Relaxed structures: I4/mmm TiAl3(112) on Ima2 Ca2Ga2O5(010)

3 cells of TiAl3(112) on 1 of Ca2Ga2O5(010), with [1-10] along [001]; the film is strained by −0.9% and −3.9% in the plane and +0.7% along its normal. The learned potential PET-MAD placed the film on the substrate, for up to three pairs of terminations. DFT then relaxed up to 6 Å on each side of the interface, with the rest of the substrate held and the rest of the film rigid, and the same atoms of each slab alone.

The interface (54 Al, 28 Ca, 28 Ga, 70 O and 18 Ti atoms), relaxed in r2SCAN+rVV10:
198
Lattice="5.3456 0 0 0 14.5744 0 0 0 46.08" pbc="T T F"
O 1.135 7.356 7.023
O 1.134 14.507 7.024
O 0.627 10.93 7.425
O 3.063 5.251 7.649
O 3.067 2.041 7.653
Ga 2.344 10.927 7.84
Ca 5.335 5.705 7.948
Ca 5.335 1.585 7.955
Ga 2.546 0.203 8.134
Ga 2.546 7.092 8.134
Ca 5.325 8.951 8.146
Ca 5.324 12.91 8.145
O 3.025 9.343 8.344
O 3.023 12.51 8.346
Ga 2.588 3.647 8.385
O 0.711 3.646 8.732
O 4.104 0.163 9.341
O 4.104 7.12 9.344
O 1.469 0.322 9.658
O 1.469 6.966 9.658
O 3.329 3.645 10.122
Ga 5.196 3.645 10.443
O 0.266 9.338 10.449
O 0.263 12.525 10.449
Ca 2.705 8.831 10.656
Ca 2.707 13.031 10.653
Ga 0.074 7.301 10.865
Ga 0.074 14.561 10.866
Ca 2.735 1.608 11.049
Ca 2.733 5.681 11.049
Ga 5.187 10.931 11.24
O 0.163 2.063 11.268
O 0.165 5.223 11.27
O 3.307 10.931 11.538
O 4.075 7.5 12.229
O 4.075 14.361 12.229
O 1.402 7.5 12.281
O 1.402 14.361 12.281
O 0.63 10.931 12.961
O 2.922 2.052 13.254
O 2.922 5.235 13.254
Ga 2.505 10.931 13.258
Ca 0.016 1.56 13.499
Ca 0.016 5.727 13.499
Ga 2.751 0 13.647
Ga 2.751 7.287 13.647
Ca 0.016 8.848 13.795
Ca 0.016 13.014 13.796
Ga 2.505 3.644 14.037
O 2.922 9.339 14.041
O 2.922 12.522 14.041
O 0.63 3.644 14.334
O 1.402 0.213 15.014
O 1.402 7.074 15.014
O 4.075 0.213 15.066
O 4.075 7.074 15.066
O 3.303 3.644 15.746
Ga 5.178 3.644 16.043
O 0.249 9.339 16.039
O 0.249 12.522 16.039
Ca 2.688 8.848 16.285
Ca 2.688 13.014 16.285
Ga 0.078 0 16.433
Ga 0.078 7.287 16.433
Ca 2.688 1.56 16.581
Ca 2.688 5.727 16.581
O 0.249 2.052 16.826
O 0.249 5.235 16.826
Ga 5.178 10.931 16.822
O 3.303 10.931 17.119
O 4.075 7.5 17.799
O 4.075 14.361 17.799
O 1.402 7.5 17.852
O 1.402 14.361 17.852
O 0.63 10.931 18.531
O 2.922 2.052 18.824
O 2.922 5.235 18.824
Ga 2.505 10.931 18.828
Ca 0.016 1.56 19.07
Ca 0.016 5.727 19.07
Ga 2.751 0 19.218
Ga 2.751 7.287 19.218
Ca 0.016 8.848 19.366
Ca 0.016 13.014 19.366
Ga 2.505 3.644 19.607
O 2.922 9.339 19.611
O 2.922 12.522 19.611
O 0.63 3.644 19.904
O 1.412 0.206 20.59
O 4.085 0.21 20.634
O 1.415 7.09 20.601
O 4.078 7.084 20.617
O 3.299 3.643 21.289
Ga 5.15 3.627 21.565
O 0.265 9.297 21.605
O 0.263 12.542 21.656
Ca 2.677 8.854 21.875
Ca 2.711 13.047 21.882
Ga 0.081 0.092 22.005
Ga 0.06 7.243 21.996
Ca 2.662 5.709 22.106
Ca 2.687 1.597 22.189
O 0.232 5.233 22.288
Ga 5.27 10.905 22.335
O 0.279 2.083 22.376
O 3.453 10.925 22.846
O 4.016 7.474 23.341
O 1.395 14.424 23.448
O 4.054 14.45 23.378
O 1.344 7.439 23.512
O 0.867 10.843 23.981
O 3.061 2.296 24.265
O 2.844 5.155 24.291
Ca 5.275 5.413 24.48
Ca 5.308 1.657 24.607
Ga 2.633 11.025 24.564
Ca 5.308 12.902 24.558
Ca 5.283 8.873 24.684
Ga 2.686 0.192 24.923
Ga 2.718 7.04 24.863
O 3.058 12.646 25.298
Ga 2.581 3.653 25.421
O 0.598 3.617 25.683
O 3.332 9.773 25.683
O 0.183 14.084 26.382
O 0.094 6.203 26.598
Al 4.314 10.208 27.304
Al 2.976 12.52 27.294
Ti 1.713 0.39 27.506
Al 4.369 0.453 27.499
Al 0.414 2.822 27.458
Ti 1.625 5.21 27.533
Al 2.877 7.655 27.552
Al 0.328 7.791 27.589
Ti 1.656 10.08 27.589
Al 0.353 12.529 27.627
Al 3.085 2.788 27.744
Al 4.22 5.339 27.677
Ti 4.294 8.706 29.707
Al 0.314 1.413 29.82
Al 1.699 3.84 29.848
Ti 4.387 3.853 29.831
Al 2.991 11.152 29.777
Al 1.657 13.56 29.81
Ti 4.326 13.551 29.816
Al 3.002 1.385 29.904
Al 0.337 6.293 29.895
Al 2.993 6.289 29.887
Al 1.635 8.743 29.891
Al 0.304 11.125 29.864
Al 0.332 0.028 32.142
Al 2.993 0.029 32.143
Ti 1.66 2.457 32.14
Al 4.33 2.458 32.138
Al 0.332 4.886 32.142
Al 2.993 4.887 32.143
Ti 1.66 7.315 32.14
Al 4.33 7.317 32.138
Al 0.332 9.744 32.142
Al 2.993 9.745 32.143
Ti 1.66 12.174 32.14
Al 4.33 12.175 32.138
Al 1.658 1.074 34.436
Ti 4.333 1.073 34.437
Al 0.32 3.503 34.441
Al 3.005 3.502 34.439
Al 1.658 5.932 34.436
Ti 4.333 5.931 34.437
Al 0.32 8.361 34.441
Al 3.005 8.36 34.439
Al 1.658 10.79 34.436
Ti 4.333 10.789 34.437
Al 0.32 13.219 34.441
Al 3.005 13.218 34.439
Al 0.333 2.094 36.743
Al 2.991 2.094 36.741
Ti 1.663 4.516 36.739
Al 4.335 4.541 36.703
Al 0.333 6.952 36.743
Al 2.991 6.952 36.741
Ti 1.663 9.374 36.739
Al 4.335 9.399 36.703
Al 0.333 11.81 36.743
Al 2.991 11.811 36.741
Ti 1.663 14.232 36.739
Al 4.335 14.258 36.703
Al 0.299 0.655 39.041
Al 3.027 0.658 39.037
Ti 4.335 3.14 38.978
Al 0.299 5.513 39.041
Al 3.027 5.516 39.037
Ti 4.335 7.999 38.978
Al 0.299 10.371 39.041
Al 3.027 10.374 39.037
Ti 4.335 12.857 38.978
Al 1.664 3.015 39.102
Al 1.664 7.873 39.102
Al 1.664 12.731 39.102

The strained slab of I4/mmm TiAl3(112) alone (54 Al and 18 Ti atoms), relaxed in r2SCAN+rVV10:
72
Lattice="5.3456 0 0 0 14.5744 0 0 0 25.6" pbc="T T F"
Al 4.355 0.482 6.934
Al 4.355 5.34 6.934
Al 4.355 10.198 6.934
Ti 1.682 0.376 7.11
Al 0.377 2.841 7.053
Al 2.987 2.841 7.052
Ti 1.682 5.234 7.11
Al 0.377 7.7 7.053
Al 2.987 7.699 7.052
Ti 1.682 10.092 7.11
Al 0.377 12.558 7.053
Al 2.987 12.558 7.052
Al 0.343 1.422 9.335
Al 3.021 1.422 9.335
Ti 4.355 3.856 9.33
Al 0.343 6.28 9.335
Al 3.021 6.28 9.335
Ti 4.355 8.714 9.33
Al 0.343 11.138 9.335
Al 3.021 11.138 9.335
Ti 4.355 13.573 9.33
Al 1.682 3.835 9.371
Al 1.682 8.694 9.371
Al 1.682 13.552 9.371
Al 0.353 0.027 11.654
Al 3.014 0.028 11.656
Ti 1.681 2.456 11.652
Al 4.351 2.457 11.651
Al 0.353 4.885 11.654
Al 3.014 4.886 11.656
Ti 1.681 7.314 11.652
Al 4.351 7.315 11.651
Al 0.353 9.743 11.654
Al 3.014 9.744 11.656
Ti 1.681 12.172 11.652
Al 4.351 12.174 11.651
Al 1.679 1.073 13.949
Al 1.679 5.931 13.949
Al 1.679 10.789 13.949
Ti 4.354 1.072 13.95
Al 0.341 3.502 13.953
Al 3.026 3.501 13.952
Ti 4.354 5.93 13.95
Al 0.341 8.36 13.953
Al 3.026 8.359 13.952
Ti 4.354 10.788 13.95
Al 0.341 13.218 13.953
Al 3.026 13.217 13.952
Al 4.356 4.54 16.215
Al 4.356 9.398 16.215
Al 4.356 14.256 16.215
Al 0.354 2.093 16.255
Al 3.012 2.093 16.254
Ti 1.684 4.515 16.252
Al 0.354 6.951 16.255
Al 3.012 6.951 16.254
Ti 1.684 9.373 16.252
Al 0.354 11.809 16.255
Al 3.012 11.809 16.254
Ti 1.684 14.231 16.252
Al 3.048 0.657 18.55
Ti 4.356 3.139 18.49
Al 3.048 5.515 18.55
Ti 4.356 7.997 18.49
Al 3.048 10.373 18.55
Ti 4.356 12.856 18.49
Al 0.32 0.654 18.553
Al 1.685 3.014 18.615
Al 0.32 5.512 18.553
Al 1.685 7.872 18.615
Al 0.32 10.37 18.553
Al 1.685 12.73 18.615

The interface (54 Al, 28 Ca, 28 Ga, 70 O and 18 Ti atoms), relaxed in r2SCAN+rVV10:
198
Lattice="5.3456 0 0 0 14.5744 0 0 0 46.08" pbc="T T F"
O 4.294 7.371 6.903
O 4.292 14.496 6.903
O 0.68 10.931 7.298
O 2.547 2.04 7.576
O 2.545 5.252 7.575
Ca 0.135 1.558 7.78
Ca 0.135 5.734 7.781
Ga 2.343 10.93 7.887
Ga 2.946 0.212 8.079
Ga 2.948 7.081 8.08
Ca 5.263 8.989 8.088
Ca 5.263 12.876 8.085
Ga 2.386 3.646 8.394
O 3.023 9.388 8.445
O 3.023 12.471 8.445
O 0.476 3.645 8.67
O 1.366 0.091 9.155
O 1.368 7.196 9.16
O 4.041 0.398 9.602
O 4.044 6.891 9.602
O 3.253 3.644 10.083
Ga 5.131 3.643 10.396
O 0.219 9.327 10.413
O 0.214 12.536 10.412
Ca 2.695 8.833 10.628
Ca 2.697 13.03 10.627
Ga 0.078 7.297 10.79
Ga 0.078 14.568 10.789
Ca 2.647 1.607 10.987
Ca 2.647 5.682 10.986
O 0.302 2.079 11.196
O 0.3 5.208 11.198
Ga 5.162 10.932 11.187
O 3.288 10.931 11.483
O 1.402 7.5 12.215
O 4.075 7.5 12.162
O 1.402 14.361 12.215
O 4.075 14.361 12.162
O 0.63 10.931 12.894
O 2.922 2.052 13.187
O 2.922 5.235 13.187
Ga 2.505 10.931 13.192
Ca 0.016 1.56 13.433
Ca 0.016 5.727 13.433
Ga 2.751 0 13.581
Ga 2.751 7.287 13.581
Ca 0.016 8.848 13.729
Ca 0.016 13.014 13.729
Ga 2.505 3.644 13.97
O 2.922 9.339 13.974
O 2.922 12.522 13.974
O 0.63 3.644 14.268
O 1.402 0.213 14.947
O 1.402 7.074 14.947
O 4.075 0.213 15
O 4.075 7.074 15
O 3.303 3.644 15.679
Ga 5.178 3.644 15.977
O 0.249 9.339 15.973
O 0.249 12.522 15.973
Ca 2.688 8.848 16.218
Ca 2.688 13.014 16.218
Ga 0.078 0 16.366
Ga 0.078 7.287 16.366
Ca 2.688 1.56 16.514
Ca 2.688 5.727 16.514
O 0.249 2.052 16.759
O 0.249 5.235 16.759
Ga 5.178 10.931 16.755
O 3.303 10.931 17.053
O 4.075 7.5 17.732
O 4.075 14.361 17.732
O 1.402 7.5 17.785
O 1.402 14.361 17.785
O 0.63 10.931 18.464
O 2.922 2.052 18.758
O 2.922 5.235 18.758
Ga 2.505 10.931 18.762
Ca 0.016 1.56 19.003
Ca 0.016 5.727 19.003
Ga 2.751 0 19.151
Ga 2.751 7.287 19.151
Ca 0.016 8.848 19.299
Ca 0.016 13.014 19.299
Ga 2.505 3.644 19.54
O 2.922 9.339 19.544
O 2.922 12.522 19.544
O 0.63 3.644 19.838
O 1.399 0.206 20.507
O 1.404 7.07 20.519
O 4.069 0.211 20.565
O 4.074 7.069 20.556
O 3.309 3.663 21.217
Ga 5.162 3.661 21.516
O 0.258 9.32 21.57
O 0.257 12.572 21.573
Ca 2.696 8.831 21.806
Ca 2.701 13.036 21.825
Ga 0.065 0.077 21.932
Ga 0.054 7.198 21.924
Ca 2.668 1.603 22.001
Ca 2.674 5.694 22.097
O 0.263 2.073 22.249
O 0.253 5.219 22.319
Ga 5.236 10.947 22.272
O 3.392 10.932 22.67
O 4.033 7.423 23.294
O 4.067 14.457 23.331
O 1.362 7.441 23.351
O 1.386 14.46 23.374
O 0.812 10.958 23.938
O 2.989 2.267 24.114
O 2.995 5.175 24.3
Ga 2.634 10.898 24.415
Ca 5.28 1.815 24.472
Ca 0.014 8.896 24.549
Ca 5.282 5.626 24.58
Ca 0.048 13.007 24.636
Ga 2.684 0.388 24.731
Ga 2.623 7.075 24.763
O 3.151 9.288 25.09
O 3.211 12.441 25.161
Ga 2.568 3.646 25.313
O 0.657 3.69 25.343
O 4.789 7.463 26.316
O 4.703 14.053 26.646
Al 3.335 8.616 26.894
Al 3.141 13.035 26.905
Ti 0.751 3.534 27.364
Al 2.053 1.081 27.538
Al 3.438 3.608 27.629
Al 4.776 1.136 27.663
Al 2.083 6.003 27.699
Al 4.779 6.003 27.697
Ti 0.719 8.336 27.681
Al 4.731 10.746 27.759
Al 1.947 10.782 27.776
Ti 0.621 13.196 27.848
Al 0.774 2.145 29.927
Ti 3.442 2.11 29.877
Al 2.112 4.561 29.945
Ti 3.417 6.996 29.884
Ti 3.43 11.878 29.882
Al 2.115 14.284 29.917
Al 4.765 4.559 29.985
Al 0.746 6.996 29.96
Al 2.093 9.409 29.987
Al 4.748 9.41 29.985
Al 0.753 11.827 30.044
Al 4.788 14.306 30.023
Ti 0.763 0.741 32.26
Al 3.433 0.742 32.259
Al 2.095 3.171 32.263
Al 4.78 3.17 32.262
Ti 0.763 5.599 32.26
Al 3.433 5.601 32.259
Al 2.095 8.029 32.263
Al 4.78 8.028 32.262
Ti 0.763 10.458 32.26
Al 3.433 10.459 32.259
Al 2.095 12.887 32.263
Al 4.78 12.886 32.262
Al 2.107 1.786 34.56
Al 4.768 1.787 34.561
Al 0.76 4.216 34.556
Ti 3.436 4.215 34.558
Al 2.107 6.644 34.56
Al 4.768 6.645 34.561
Al 0.76 9.074 34.556
Ti 3.436 9.073 34.558
Al 2.107 11.502 34.56
Al 4.768 11.503 34.561
Al 0.76 13.933 34.556
Ti 3.436 13.931 34.558
Al 3.437 2.825 36.823
Al 3.437 7.683 36.823
Al 3.437 12.542 36.823
Al 2.094 0.378 36.862
Al 4.781 0.378 36.863
Ti 0.765 2.8 36.86
Al 2.094 5.237 36.862
Al 4.781 5.236 36.863
Ti 0.765 7.658 36.86
Al 2.094 10.095 36.862
Al 4.781 10.095 36.863
Ti 0.765 12.517 36.86
Ti 3.438 1.425 39.098
Ti 3.438 6.283 39.098
Ti 3.438 11.141 39.098
Al 0.767 1.299 39.222
Al 2.129 3.8 39.158
Al 4.747 3.797 39.161
Al 0.767 6.157 39.222
Al 2.129 8.658 39.158
Al 4.747 8.655 39.161
Al 0.767 11.015 39.222
Al 2.129 13.516 39.158
Al 4.747 13.514 39.161
